Relaxed point defects in LiAsGe3Te5 (Cm)

Each is one defect in a periodic cell, named by the atoms that it adds and removes. Nearby atoms may have rearranged, and its site needn't be the most stable one. Unless it was free, the lattice is the bulk crystal's, which may come from another functional.

One interstitial As atom (As6Ge15Li5Te25, charge +1), relaxed in r2SCAN+rVV10:
51
Lattice="-5.3626 0 9.0827 -7.0015 10.3791 0.0075 -7.0015 -10.3791 0.0075" pbc="T T T"
Li -7.129 2.066 0.027
Li -7.074 -5.973 0.132
Li -7.035 -2.111 0.094
Li -7.125 6.066 0.093
Li -6.992 9.939 0.168
Te -2.123 -1.991 0.825
Te -9.136 4.163 0.811
Te -9.067 -4.075 0.857
Te -9.086 0.066 0.866
Te -2.168 2.199 0.939
As -3.879 -0.005 1.807
As -11 2.002 1.949
As -3.9 4.044 1.891
As -10.926 -2.122 2.059
As -10.884 6.183 2.062
Te -5.838 -2.023 2.631
Te -5.894 2.15 2.551
Te -5.908 6.352 2.618
Te -5.805 -6.152 2.719
Te -12.823 0.029 2.775
Ge -7.619 -4.108 3.807
Ge -14.688 -2.122 3.773
Ge -14.678 2.087 3.838
Ge -7.647 0.015 3.867
Ge -7.633 4.127 3.857
Te -2.712 0.069 4.247
Te -9.693 -6.129 4.381
Te -9.644 -2.009 4.436
Te -9.641 6.296 4.422
Te -9.59 2.146 4.545
Ge -4.576 1.996 5.277
Ge -11.635 -4.224 5.538
Ge -4.663 -2.001 5.499
Ge -11.592 0.066 5.475
Ge -11.581 4.151 5.514
Te -6.457 0.071 6.324
Te -13.351 2.172 6.304
Te -13.423 -6.216 6.357
Te -13.522 -1.993 6.353
Te -13.417 6.31 6.35
As -16.525 1.896 6.96
Ge -8.643 -2.08 7.429
Ge -8.646 2.076 7.417
Ge -15.42 4.27 7.375
Ge -8.546 6.134 7.464
Ge -15.5 -0.361 7.584
Te -10.443 -4.146 8.06
Te -10.451 0.036 8.072
Te -10.451 4.186 8.127
Te -10.439 8.234 8.109
Te -11.118 -8.451 8.896

One interstitial As atom (As6Ge15Li5Te25, charge +3), loosely relaxed in r2SCAN+rVV10:
51
Lattice="-5.3626 0 9.0827 -7.0015 10.3791 0.0075 -7.0015 -10.3791 0.0075" pbc="T T T"
Li -7.115 2.071 0.045
Li -7.094 -6.014 0.12
Li -7.061 -2.043 0.082
Li -7.071 6.152 0.079
Li -7.096 10.169 0.114
Te -9.123 -4.152 0.873
Te -2.132 -2.057 0.855
Te -9.052 0.03 0.874
Te -2.116 2.086 0.908
Te -9.062 4.146 0.882
As -10.882 -6.229 1.847
As -3.878 -0.022 1.814
As -10.864 2.066 2.022
As -10.889 -2.11 2.059
As -10.88 6.238 2.071
Te -5.864 -2.093 2.611
Te -5.866 6.279 2.601
Te -12.8 0.021 2.735
Te -5.86 2.096 2.666
Te -12.801 4.165 2.738
Ge -7.662 -4.149 3.797
Ge -14.666 -2.076 3.8
Ge -7.681 -0.019 3.844
Ge -14.662 2.077 3.756
Ge -7.677 4.16 3.851
Te -9.71 -6.179 4.307
Te -2.71 -0.026 4.274
Te -9.653 -2.083 4.439
Te -9.647 6.263 4.451
Te -9.592 2.093 4.568
Ge -4.822 2.064 5.282
Ge -11.632 -4.24 5.498
Ge -4.638 -1.992 5.479
Ge -11.643 0.028 5.494
Ge -11.635 4.132 5.502
Te -13.456 -6.234 6.347
Te -6.469 0.022 6.335
Te -13.367 2.089 6.317
Te -13.496 -2.042 6.376
Te -13.492 6.224 6.378
As -16.441 2.023 6.74
Ge -8.626 2.074 7.445
Ge -8.668 -2.063 7.464
Ge -15.436 -0.308 7.536
Ge -15.433 4.429 7.519
Ge -8.667 6.206 7.481
Te -10.449 -4.154 8.085
Te -10.448 0.04 8.136
Te -10.443 4.132 8.144
Te -10.448 8.315 8.093
Te -10.861 -8.299 8.813

One interstitial As atom (As6Ge15Li5Te25, charge +5), loosely relaxed in r2SCAN+rVV10:
51
Lattice="-5.3626 0 9.0827 -7.0015 10.3791 0.0075 -7.0015 -10.3791 0.0075" pbc="T T T"
Li -7.174 -6.241 0.042
Li -7.053 -2.043 0.1
Li -7.052 10.324 0.094
Li -7.078 2.036 0.267
Li -7.078 6.267 0.266
Te -9.122 -4.152 0.919
Te -2.198 -2.069 0.93
Te -9.195 -0.006 0.939
Te -2.108 2.088 0.913
Te -9.115 4.149 0.916
As -3.884 -4.099 1.896
As -10.887 2.005 1.907
As -10.846 -2.085 2.126
As -3.851 -0.011 2.13
As -10.742 -6.238 2.152
Te -5.881 -2.047 2.636
Te -12.892 -0.019 2.642
Te -5.858 -6.221 2.681
Te -5.85 2.105 2.77
Te -5.849 6.21 2.774
Ge -14.459 -2.036 3.831
Ge -7.462 -0.038 3.818
Ge -14.689 1.997 3.848
Ge -7.69 -4.082 3.85
Ge -7.545 4.153 3.851
Te -9.719 1.967 4.418
Te -9.719 6.335 4.421
Te -9.589 -6.224 4.5
Te -9.678 -2.088 4.509
Te -2.676 0.014 4.51
Ge -11.175 4.153 4.673
Ge -11.691 -8.277 5.609
Ge -11.691 -4.188 5.602
Ge -4.664 -1.978 5.619
Ge -11.661 -0.104 5.63
Te -13.521 -6.224 6.419
Te -13.514 -2.171 6.413
Te -6.514 0.101 6.404
Te -6.723 -3.709 6.464
Te -13.7 1.656 6.466
As -12.553 4.156 6.654
Ge -8.614 2.072 7.481
Ge -8.615 6.229 7.472
Ge -8.742 -6.239 7.592
Ge -8.86 -2.067 7.623
Ge -15.845 -0.015 7.623
Te -10.523 0.068 8.135
Te -10.518 8.241 8.13
Te -10.523 -8.273 8.261
Te -10.524 -4.189 8.262
Te -10.587 4.152 8.318

One interstitial As atom (As6Ge15Li5Te25, charge -1), loosely relaxed in r2SCAN+rVV10:
51
Lattice="-5.3626 0 9.0827 -7.0015 10.3791 0.0075 -7.0015 -10.3791 0.0075" pbc="T T T"
Li -6.995 -2.243 0.088
Li -7.047 2.076 0.098
Li -6.991 6.385 0.08
Li -6.958 -5.84 0.298
Li -6.946 9.982 0.295
Te -8.822 -0.125 0.819
Te -8.82 4.3 0.821
Te -9.061 -4.206 0.851
Te -2.062 -2.003 0.851
Te -2.21 2.074 1.137
As -10.641 2.057 1.812
As -10.84 -6.334 2.134
As -10.885 -2.069 2.075
As -3.834 0.091 2.128
As -10.88 6.2 2.072
Te -5.827 -2.158 2.626
Te -5.824 6.328 2.619
Te -12.648 0.088 2.654
Te -5.859 2.091 2.668
Te -12.651 4.081 2.659
Ge -7.743 -0.06 3.75
Ge -7.58 -4.199 3.79
Ge -14.588 -2.041 3.799
Ge -14.713 2.073 3.833
Ge -7.75 4.199 3.759
Te -9.605 -2.121 4.42
Te -9.612 6.292 4.419
Te -9.582 -6.247 4.584
Te -16.584 0.03 4.593
Te -9.521 2.089 4.67
Ge -11.67 -4.203 5.526
Ge -4.672 -2.034 5.514
Ge -11.573 0.031 5.589
Ge -4.903 2.075 5.574
Ge -11.573 4.114 5.588
Te -6.6 -0.069 6.198
Te -6.6 4.234 6.206
Te -13.385 -2.083 6.32
Te -13.394 6.251 6.321
Te -13.379 2.079 6.365
Ge -8.662 2.066 7.394
Ge -8.638 -2.078 7.512
Ge -15.428 -0.071 7.468
Ge -15.426 4.217 7.471
Ge -8.642 6.222 7.513
Te -10.41 -4.22 8.077
Te -17.411 -2.004 8.079
Te -10.428 -0.005 8.172
Te -10.423 4.157 8.174
Te -11.903 -8.305 8.361
As -16.396 2.075 8.431

One interstitial As atom (As6Ge15Li5Te25, charge -3), relaxed in r2SCAN+rVV10:
51
Lattice="-5.3626 0 9.0827 -7.0015 10.3791 0.0075 -7.0015 -10.3791 0.0075" pbc="T T T"
As -9.099 -7.142 0.135
Li -6.754 -6.091 0.1
Li -6.987 2.073 0.086
Li -7.08 6.278 0.056
Te -9.211 4.213 0.848
Te -9.167 0.017 0.947
Te -9.183 -3.962 1.014
Te -2.231 -2.268 1.092
Te -1.549 1.098 1.345
As -10.803 -6.064 1.662
As -3.94 -4.187 1.824
As -10.918 -2.081 1.905
As -3.937 -0.18 1.934
As -10.868 2.013 1.943
Te -5.935 2.088 2.618
Te -6.033 -2.121 2.659
Te -5.993 6.365 2.662
Te -6.047 -6.275 2.813
Te -12.781 0.008 3.005
Ge -7.629 4.183 3.669
Ge -7.787 -4.154 3.837
Ge -7.648 0.047 3.773
Ge -14.76 -2.122 3.879
Ge -14.719 2.004 3.947
Te -9.787 2.132 4.427
Te -9.786 -6.209 4.478
Te -9.817 6.229 4.626
Te -9.761 -2.008 4.686
Te -2.853 -0.042 4.676
Ge -11.59 -4.08 5.507
Ge -4.698 2.063 5.542
Ge -11.847 4.204 5.502
Ge -11.674 -0.009 5.58
Ge -11.668 8.286 5.568
Te -6.594 4.238 6.172
Te -6.657 -4.132 6.435
Te -6.643 0.067 6.394
Te -13.578 -2.039 6.502
Te -13.576 2.114 6.67
Ge -8.712 2.297 7.226
Ge -8.675 6.251 7.243
Ge -8.652 -6.25 7.303
Ge -8.691 -2.026 7.351
Ge -15.639 0.019 7.396
Te -10.581 -8.264 8.148
Te -10.539 -4.094 8.13
Te -10.496 8.272 8.134
Te -10.589 4.286 8.202
Te -10.311 0.108 8.366
Li -12.145 10.262 8.835
Li -12.27 -1.981 9.089

One interstitial As atom (As6Ge15Li5Te25, charge +4, atomic moments summing to 0.6 μB), loosely relaxed in r2SCAN+rVV10:
51
Lattice="-5.3626 0 9.0827 -7.0015 10.3791 0.0075 -7.0015 -10.3791 0.0075" pbc="T T T"
Li -7.157 -6.239 0.04
Li -7.048 -2.027 0.097
Li -7.054 10.313 0.098
Li -7.074 2.032 0.247
Li -7.075 6.268 0.248
Te -9.094 -4.144 0.911
Te -2.197 -2.084 0.932
Te -9.193 0.008 0.94
Te -2.085 2.078 0.905
Te -9.104 4.148 0.91
As -10.879 2.003 1.931
As -10.882 6.287 1.925
As -10.764 -6.233 2.11
As -10.856 -2.101 2.098
As -3.86 0.005 2.096
Te -5.878 -2.036 2.626
Te -12.887 -0.028 2.635
Te -5.893 -6.22 2.721
Te -5.845 2.104 2.757
Te -5.844 6.209 2.76
Ge -7.748 -4.078 3.82
Ge -14.469 -2.033 3.837
Ge -7.479 -0.039 3.828
Ge -14.746 1.995 3.825
Ge -7.538 4.151 3.846
Te -9.699 2.005 4.442
Te -9.703 6.303 4.441
Te -9.598 -6.223 4.5
Te -9.689 -2.07 4.487
Te -2.688 0.003 4.485
Ge -11.238 4.155 4.8
Ge -11.699 -8.285 5.602
Ge -11.696 -4.179 5.601
Ge -11.664 -0.066 5.608
Ge -11.66 8.368 5.607
Te -13.524 -6.226 6.411
Te -6.73 -3.738 6.397
Te -13.504 -2.139 6.404
Te -6.502 0.071 6.394
Te -13.727 1.673 6.406
As -12.578 4.154 6.845
Ge -15.584 -4.146 7.493
Ge -8.588 2.06 7.491
Ge -8.768 -6.242 7.58
Ge -8.852 -2.053 7.596
Ge -15.839 -0.032 7.599
Te -10.543 0.095 8.156
Te -10.536 8.211 8.153
Te -10.541 -8.281 8.26
Te -10.542 -4.183 8.262
Te -10.361 4.15 8.366

One interstitial As atom (As6Ge15Li5Te25, charge -2, atomic moments summing to 0.5 μB), relaxed in r2SCAN+rVV10:
51
Lattice="-5.3626 0 9.0827 -7.0015 10.3791 0.0075 -7.0015 -10.3791 0.0075" pbc="T T T"
As -9.098 -7.16 0.131
Li -6.757 -6.107 0.096
Li -6.971 2.086 0.08
Li -7.076 6.278 0.064
Te -9.21 4.201 0.835
Te -9.158 0.022 0.942
Te -9.178 -3.972 0.968
Te -2.23 -2.265 1.031
Te -1.555 1.096 1.36
As -10.811 -6.077 1.642
As -3.934 -4.192 1.856
As -10.857 2.03 1.942
As -10.856 -2.075 1.996
As -3.958 -0.139 1.955
Te -5.921 2.089 2.61
Te -6.047 -2.111 2.667
Te -5.995 6.351 2.687
Te -6.031 -6.282 2.813
Te -12.78 0.025 3.002
Ge -7.64 4.185 3.675
Ge -7.772 -4.162 3.84
Ge -7.652 0.065 3.77
Ge -14.742 -2.107 3.888
Ge -14.736 2.008 3.957
Te -9.782 2.138 4.43
Te -9.788 -6.214 4.455
Te -9.757 -2.013 4.63
Te -9.818 6.225 4.57
Te -2.854 -0.036 4.673
Ge -11.647 -4.104 5.493
Ge -4.686 2.066 5.538
Ge -11.853 4.184 5.48
Ge -4.716 -2.079 5.572
Ge -11.696 0.013 5.563
Te -6.597 4.231 6.174
Te -6.657 -4.14 6.423
Te -6.648 0.07 6.394
Te -13.578 -2.041 6.485
Te -13.563 2.112 6.664
Ge -8.73 2.282 7.24
Ge -8.657 -6.264 7.305
Ge -8.656 6.244 7.261
Ge -8.658 -2.032 7.412
Ge -15.647 0.031 7.408
Te -10.572 -8.269 8.149
Te -10.542 -4.102 8.144
Te -10.494 8.274 8.146
Te -10.588 4.287 8.204
Te -10.305 0.113 8.39
Li -12.162 10.26 8.835
Li -12.269 -1.969 9.088

One interstitial Te atom (As5Ge15Li5Te26, charge +2), loosely relaxed in r2SCAN+rVV10:
51
Lattice="-5.3626 0 9.0827 -7.0015 10.3791 0.0075 -7.0015 -10.3791 0.0075" pbc="T T T"
Te -0.315 -0.008 0.021
Li -11.652 -0.016 0.645
Te -8.97 0.034 0.664
Te -9.101 -4.159 0.771
Te -2.13 -2.132 0.798
Te -2.117 2.151 0.786
Te -9.109 4.182 0.776
As -4.116 -0.006 1.768
As -10.779 -2.282 1.918
As -10.746 2.262 1.901
As -4.049 4.184 2.075
As -11.053 6.178 2.089
Te -5.855 -6.252 2.548
Te -5.9 -2.069 2.468
Te -5.894 2.115 2.476
Te -5.856 6.284 2.538
Te -12.785 0.015 3.051
Ge -7.832 -0.004 3.539
Ge -7.753 -4.208 3.754
Ge -14.758 -1.995 3.813
Ge -14.772 2.002 3.824
Ge -7.755 4.201 3.76
Te -9.653 -2.09 4.311
Te -9.649 2.118 4.31
Te -9.751 -6.21 4.396
Te -2.698 0.012 4.413
Te -9.752 6.24 4.396
Ge -4.807 -2.008 5.36
Ge -4.8 1.995 5.363
Ge -11.737 -4.159 5.477
Ge -11.732 4.165 5.475
Ge -11.666 0.003 5.558
Te -6.71 0.008 5.996
Te -6.561 -4.154 6.238
Te -6.557 4.17 6.238
Te -13.505 -2.036 6.29
Te -13.507 2.065 6.294
Ge -15.612 0.007 7.201
Ge -8.628 -6.171 7.384
Ge -8.732 -2.063 7.41
Ge -8.724 2.051 7.407
Ge -8.619 6.156 7.381
Te -10.508 -8.27 7.872
Te -10.503 8.277 7.859
Te -10.5 -4.154 7.981
Te -10.491 4.165 7.982
Te -10.447 0.008 8.262
Li -12.372 6.269 9.04
Li -12.385 -6.273 9.058
Li -12.537 -2.152 9.061
Li -12.523 2.164 9.061

One interstitial Te atom (As5Ge15Li5Te26, charge +4), loosely relaxed in r2SCAN+rVV10:
51
Lattice="-5.3626 0 9.0827 -7.0015 10.3791 0.0075 -7.0015 -10.3791 0.0075" pbc="T T T"
Li -7.28 -1.966 0.089
Li -0.262 -0.118 0.082
Li -7.04 1.96 0.065
Li -7.033 6.32 0.051
Li -7.27 -6.235 0.243
Te -9.047 -4.138 1.021
Te -2.046 2.079 1.024
Te -9.026 4.17 1.051
Te -9.003 -0.003 1.188
Te -9.006 8.316 1.186
As -10.932 -2.081 1.687
As -3.924 -0.018 1.676
As -3.961 -4.076 1.931
As -10.959 1.982 1.94
As -4.052 4.134 1.854
Te -5.877 2.093 2.725
Te -12.795 4.158 2.736
Te -5.881 6.242 2.72
Te -5.793 -1.989 2.762
Te -12.795 -0.057 2.77
Ge -7.86 -8.268 3.57
Ge -7.859 -4.185 3.561
Ge -7.935 0.008 3.758
Ge -7.934 8.282 3.761
Ge -7.827 4.146 3.964
Te -9.66 -6.214 4.25
Te -9.639 -2.09 4.721
Te -16.647 0.035 4.741
Te -9.682 2.114 4.683
Te -9.688 6.215 4.675
Ge -11.923 -4.128 5.31
Ge -4.756 -1.856 5.296
Ge -11.77 -0.221 5.31
Ge -4.917 2.043 5.307
Ge -11.733 4.136 5.444
Te -13.598 -6.22 6.475
Te -13.432 -2.112 6.492
Te -6.433 0.043 6.489
Te -13.439 1.993 6.518
Te -13.453 6.31 6.506
Ge -8.446 -1.986 7.24
Ge -15.453 -0.103 7.256
Ge -8.676 2.135 7.35
Ge -8.686 6.146 7.346
Te -10.283 -6.222 7.41
Ge -14.624 4.154 7.56
Te -10.434 4.152 8.228
Te -17.357 -2.084 8.367
Te -10.357 0.01 8.359
Te -10.438 -3.652 8.597
Te -17.431 1.586 8.603

One interstitial Te atom (As5Ge15Li5Te26, charge -2), relaxed in r2SCAN+rVV10:
51
Lattice="-5.3626 0 9.0827 -7.0015 10.3791 0.0075 -7.0015 -10.3791 0.0075" pbc="T T T"
Li -7.261 -6.225 0.094
Li -7.149 -2.118 0.161
Li -0.159 0.017 0.176
Te -6.325 4.094 0.197
Li -7.07 6.696 0.169
Te -9.112 -4.06 0.922
Te -2.11 2.027 0.914
Te -2.11 -2.07 1.105
Te -9.126 0.004 1.112
Te -9.385 4.153 1.088
As -4.061 -4.157 1.906
As -10.9 -2.033 1.949
As -3.908 -0.079 1.943
As -11.053 2.062 1.9
As -4.103 4.124 2.155
Te -5.974 -6.212 2.588
Te -5.852 -1.996 2.693
Te -12.849 -0.062 2.727
Te -12.759 -4.068 2.951
Te -5.755 2.011 2.975
Ge -14.847 -2.019 3.771
Ge -7.845 -0.065 3.802
Ge -7.733 -4.128 3.916
Ge -14.743 2.02 3.896
Ge -7.759 4.15 3.94
Te -9.675 2.052 4.456
Te -9.684 6.269 4.455
Te -9.637 -6.216 4.584
Te -9.656 -2.062 4.68
Te -16.663 0.002 4.681
Ge -11.708 4.147 5.306
Ge -11.705 -4.083 5.593
Ge -11.619 0.051 5.588
Ge -4.697 2.004 5.587
Ge -11.624 8.238 5.596
Te -13.408 -6.215 6.413
Te -13.48 2.125 6.385
Te -13.468 6.193 6.415
Te -13.388 -1.95 6.467
Te -6.379 -0.101 6.456
Ge -8.642 -2.141 7.345
Ge -15.424 -3.812 7.448
Ge -15.646 0.044 7.368
Ge -8.424 1.765 7.434
Te -9.788 4.172 7.387
Ge -8.728 -6.243 7.585
Te -17.416 -2.038 8.179
Te -10.383 -0.033 8.176
Te -10.444 -4.103 8.291
Te -17.452 2.026 8.321
Li -12.513 1.532 9.062

One interstitial Te atom (As5Ge15Li5Te26, charge -4), loosely relaxed in r2SCAN+rVV10:
51
Lattice="-5.3626 0 9.0827 -7.0015 10.3791 0.0075 -7.0015 -10.3791 0.0075" pbc="T T T"
Li -6.853 -6.233 0.015
Li -0.075 0.016 0.021
Te -8.41 2.625 0.282
Te -2.204 2.158 0.748
Te -9.159 -4.134 0.872
Te -2.216 -1.837 0.936
Te -9.192 -0.399 0.857
Li -6.573 0.45 1.201
Te -8.717 5.137 1.323
As -10.592 1.745 1.593
As -3.751 0.214 1.79
As -4.168 -3.948 1.88
As -10.888 -2.264 1.903
As -3.999 4.183 1.881
Te -5.864 -6.121 2.56
Te -12.931 -0.013 2.575
Te -5.998 -1.977 2.652
Te -12.733 -4.152 2.877
Te -5.78 2.325 2.919
Ge -14.679 2.023 3.612
Ge -7.667 -4.155 3.71
Ge -14.759 -1.942 3.773
Ge -7.826 4.317 3.906
Ge -7.854 0.029 3.982
Te -9.728 2.143 4.469
Te -9.725 -10.285 4.565
Te -9.696 -6.195 4.625
Te -9.719 -2.078 4.623
Te -9.81 6.362 4.597
Ge -11.664 -0.048 5.411
Ge -11.667 -8.215 5.543
Ge -4.716 -2.02 5.546
Ge -11.653 4.228 5.473
Ge -11.604 -4.211 5.569
Te -13.572 2.076 6.05
Te -6.542 -4.104 6.337
Te -13.555 -2.034 6.347
Te -6.576 0.079 6.408
Te -13.49 -6.181 6.652
Ge -8.575 -6.393 7.185
Ge -15.626 -0.045 7.175
Ge -8.743 2.203 7.229
Ge -8.708 -2.013 7.332
Ge -8.713 6.183 7.271
Te -10.536 0.062 7.972
Te -10.562 4.206 8.046
Te -10.497 8.367 8.037
Te -10.358 -4.132 8.139
Te -17.388 2.044 8.182
Li -12.326 -2.349 9.022
Li -12.158 6.484 9.088

One interstitial Te atom (As5Ge15Li5Te26, charge +3, atomic moments summing to 0.6 μB), loosely relaxed in r2SCAN+rVV10:
51
Lattice="-5.3626 0 9.0827 -7.0015 10.3791 0.0075 -7.0015 -10.3791 0.0075" pbc="T T T"
Te -0.311 -0.007 0.011
Li -11.573 -0.014 0.627
Te -8.925 0.037 0.624
Te -9.102 -4.17 0.788
Te -2.147 -2.124 0.805
Te -2.136 2.143 0.799
Te -9.112 4.196 0.799
As -10.829 -2.31 1.923
As -4.056 -0.008 1.851
As -10.806 2.292 1.919
As -11.022 -6.2 2.053
As -11.016 6.18 2.054
Te -5.874 -6.246 2.547
Te -5.895 -2.074 2.514
Te -5.889 2.118 2.523
Te -5.874 6.281 2.541
Te -12.882 0.021 2.945
Ge -7.852 -0.014 3.535
Ge -7.743 -4.177 3.772
Ge -14.771 -2.023 3.768
Ge -14.781 2.036 3.775
Ge -7.74 4.168 3.778
Te -9.661 -2.087 4.317
Te -9.654 2.115 4.32
Te -9.757 -6.206 4.395
Te -2.745 0.012 4.369
Te -9.752 6.236 4.392
Ge -4.793 -2.02 5.377
Ge -4.789 2.011 5.386
Ge -11.728 -4.176 5.481
Ge -11.729 0 5.52
Ge -11.718 4.179 5.476
Te -6.706 0.008 6.028
Te -13.532 -2.045 6.249
Te -13.532 2.077 6.25
Te -6.553 -4.151 6.254
Te -6.552 4.166 6.259
Ge -15.55 0.008 7.229
Ge -8.601 -6.145 7.402
Ge -8.748 -2.06 7.393
Ge -8.742 2.046 7.398
Ge -8.598 6.135 7.4
Te -10.461 -8.264 7.903
Te -10.456 8.273 7.891
Te -10.512 -4.155 7.994
Te -10.504 4.165 7.995
Te -10.477 0.005 8.162
Li -12.373 6.274 9.048
Li -12.386 -6.282 9.064
Li -12.519 -2.143 9.082
Li -12.499 2.153 9.081

One interstitial Te atom (As5Ge15Li5Te26, charge -3, atomic moments summing to 0.5 μB), loosely relaxed in r2SCAN+rVV10:
51
Lattice="-5.3626 0 9.0827 -7.0015 10.3791 0.0075 -7.0015 -10.3791 0.0075" pbc="T T T"
Li -6.894 -6.238 0.031
Li -0.069 0.003 0.019
Te -8.478 2.718 0.21
Te -2.193 2.149 0.754
Te -9.116 -4.116 0.913
Te -2.2 -1.809 0.92
Te -9.194 -0.343 0.884
Li -6.579 0.452 1.151
Te -8.676 5.18 1.366
As -10.675 1.756 1.593
As -4.173 -3.974 1.841
As -3.766 0.178 1.763
As -10.885 -2.213 1.921
As -3.964 4.181 1.893
Te -5.857 -6.126 2.572
Te -5.992 -1.957 2.648
Te -12.917 -0.015 2.575
Te -12.753 -4.134 2.931
Te -5.839 2.32 2.885
Ge -14.718 2.01 3.611
Ge -7.676 -4.162 3.696
Ge -14.773 -1.959 3.832
Ge -7.801 4.291 3.923
Ge -7.849 0.029 3.967
Te -9.693 -6.192 4.534
Te -9.723 2.144 4.465
Te -9.725 -10.28 4.569
Te -9.706 -2.074 4.6
Te -9.78 6.372 4.628
Ge -11.626 -0.074 5.394
Ge -4.719 -2.04 5.549
Ge -4.715 2.132 5.497
Ge -11.686 4.232 5.486
Ge -11.663 -4.207 5.558
Te -13.549 2.063 6.036
Te -6.546 -4.102 6.349
Te -13.532 -2.03 6.367
Te -6.57 0.085 6.407
Te -13.483 -6.181 6.643
Ge -15.649 -0.039 7.176
Ge -8.725 2.186 7.234
Ge -15.517 3.9 7.172
Ge -8.704 -2.018 7.35
Ge -8.688 6.19 7.312
Te -10.519 0.062 7.96
Te -10.546 4.211 8.1
Te -10.479 8.372 8.058
Te -10.33 -4.136 8.209
Te -17.415 2.036 8.171
Li -12.316 -2.355 9.032
Li -12.158 6.463 9.006

Li in place of one Ge atom (As5Ge14Li6Te25, charge -1), loosely relaxed in r2SCAN+rVV10:
50
Lattice="-5.3626 0 9.0827 -7.0015 10.3791 0.0075 -7.0015 -10.3791 0.0075" pbc="T T T"
Li -7.075 -6.246 0.114
Li -7.067 -2.094 0.096
Li -7.071 2.055 0.1
Li -7.078 6.214 0.119
Li -14.034 -0.012 0.171
Te -9.047 -4.167 0.843
Te -2.045 -2.068 0.839
Te -9.039 -0.004 0.841
Te -2.046 2.065 0.837
Te -9.041 4.161 0.841
As -3.904 -0.02 1.902
As -10.874 -6.236 2.039
As -10.864 -2.099 2.031
As -10.868 2.047 2.031
As -10.873 6.185 2.035
Te -5.81 -6.23 2.629
Te -5.817 -2.072 2.619
Te -5.818 2.073 2.62
Te -5.808 6.236 2.635
Te -12.758 0.003 2.717
Ge -7.686 -4.148 3.808
Ge -7.654 -0.019 3.78
Ge -7.691 4.117 3.811
Ge -14.687 -2.109 3.885
Ge -14.684 2.078 3.875
Te -9.653 -6.228 4.427
Te -9.656 -2.063 4.427
Te -2.651 0.002 4.365
Te -9.66 2.055 4.432
Te -9.653 6.226 4.427
Li -11.737 -0.013 5.542
Ge -11.752 -4.141 5.606
Ge -4.706 -2.068 5.552
Ge -4.705 2.04 5.55
Ge -11.745 4.113 5.601
Te -13.522 -6.248 6.342
Te -6.525 -0.003 6.336
Te -13.518 6.242 6.339
Te -13.538 -2.097 6.352
Te -13.537 2.089 6.353
Ge -8.632 -6.249 7.478
Ge -8.697 -2.058 7.532
Ge -15.646 -0.023 7.495
Ge -8.695 2.028 7.532
Ge -8.633 6.219 7.477
Te -10.482 -8.312 8.119
Te -10.503 -4.151 8.143
Te -10.502 4.135 8.14
Te -10.485 8.295 8.121
Te -10.467 -0.007 8.159

Li in place of one As atom (As4Ge15Li6Te25, charge -2), loosely relaxed in r2SCAN+rVV10:
50
Lattice="-5.3626 0 9.0827 -7.0015 10.3791 0.0075 -7.0015 -10.3791 0.0075" pbc="T T T"
Li -7.131 -6.298 0.123
Li -7.06 -2.092 0.139
Li -0.133 -0.012 0.101
Li -7.059 2.083 0.136
Li -7.137 6.291 0.125
Te -9.069 -4.124 0.849
Te -2.057 -2.139 0.817
Te -2.06 2.146 0.827
Te -9.034 0.006 0.924
Te -9.073 4.136 0.855
Li -3.701 -0.015 1.931
As -10.847 -2.046 2.015
As -10.846 2.031 2.025
As -10.899 -6.257 2.064
As -10.905 6.242 2.055
Te -5.839 -6.229 2.646
Te -5.821 -2.067 2.634
Te -12.857 0.008 2.632
Te -5.818 2.084 2.631
Te -5.837 6.254 2.653
Ge -7.581 -4.098 3.719
Ge -7.58 4.106 3.729
Ge -7.709 -0.006 3.769
Ge -14.704 -2.025 3.899
Ge -14.711 2.017 3.9
Te -9.674 -6.224 4.442
Te -9.668 -2.061 4.429
Te -9.667 2.081 4.435
Te -9.681 6.243 4.439
Te -16.625 0.009 4.512
Ge -4.664 -2.037 5.521
Ge -4.652 2.027 5.528
Ge -11.72 -4.18 5.563
Ge -11.664 0.002 5.592
Ge -11.717 4.174 5.562
Te -13.505 -6.238 6.323
Te -6.51 -4.125 6.309
Te -6.516 0.006 6.345
Te -13.49 -2.078 6.399
Te -13.492 2.093 6.398
Ge -15.655 -0.006 7.391
Ge -8.664 -6.256 7.508
Ge -8.612 -2.127 7.488
Ge -8.615 2.11 7.49
Ge -8.662 6.245 7.499
Te -10.474 -8.328 8.143
Te -10.493 -4.168 8.134
Te -10.496 4.176 8.132
Te -10.468 8.331 8.139
Te -10.44 0.002 8.172

Li in place of one As atom (As4Ge15Li6Te25, charge -1, atomic moments summing to 0.7 μB), relaxed in r2SCAN+rVV10:
50
Lattice="-5.3626 0 9.0827 -7.0015 10.3791 0.0075 -7.0015 -10.3791 0.0075" pbc="T T T"
Li -7.146 -6.29 0.119
Li -7.048 -2.095 0.12
Li -0.134 -0.015 0.119
Li -7.041 2.095 0.129
Li -7.143 6.287 0.135
Te -2.056 -2.138 0.838
Te -2.067 2.138 0.829
Te -9.081 -4.141 0.874
Te -9.014 -0.004 0.893
Te -9.066 4.143 0.877
Li -3.744 -0.011 1.87
As -10.846 -2.068 2.044
As -10.844 2.021 2.028
As -10.885 -6.273 2.06
As -10.888 6.227 2.059
Te -5.827 -6.236 2.624
Te -5.837 -2.099 2.655
Te -12.845 0.003 2.651
Te -5.828 2.072 2.658
Te -5.827 6.239 2.651
Ge -7.587 -4.118 3.725
Ge -7.58 4.091 3.738
Ge -7.705 -0.019 3.77
Ge -14.685 -2.049 3.896
Ge -14.7 2.036 3.889
Te -9.679 -6.238 4.44
Te -9.667 -2.068 4.446
Te -9.664 2.07 4.44
Te -9.668 6.239 4.444
Te -16.629 0.008 4.514
Ge -4.66 -2.046 5.508
Ge -4.665 2.049 5.513
Ge -11.714 -4.186 5.564
Ge -11.677 -0.001 5.582
Ge -11.709 4.175 5.56
Te -13.507 -6.251 6.335
Te -6.499 -4.099 6.308
Te -6.515 0.012 6.321
Te -13.489 -2.073 6.398
Te -13.497 2.089 6.396
Ge -15.672 0.029 7.414
Ge -8.649 -6.227 7.532
Ge -8.624 -2.087 7.512
Ge -8.646 2.117 7.503
Ge -8.653 6.261 7.509
Te -10.476 -8.313 8.121
Te -10.483 -4.143 8.132
Te -10.456 0.012 8.136
Te -10.498 4.183 8.117
Te -10.474 8.359 8.101
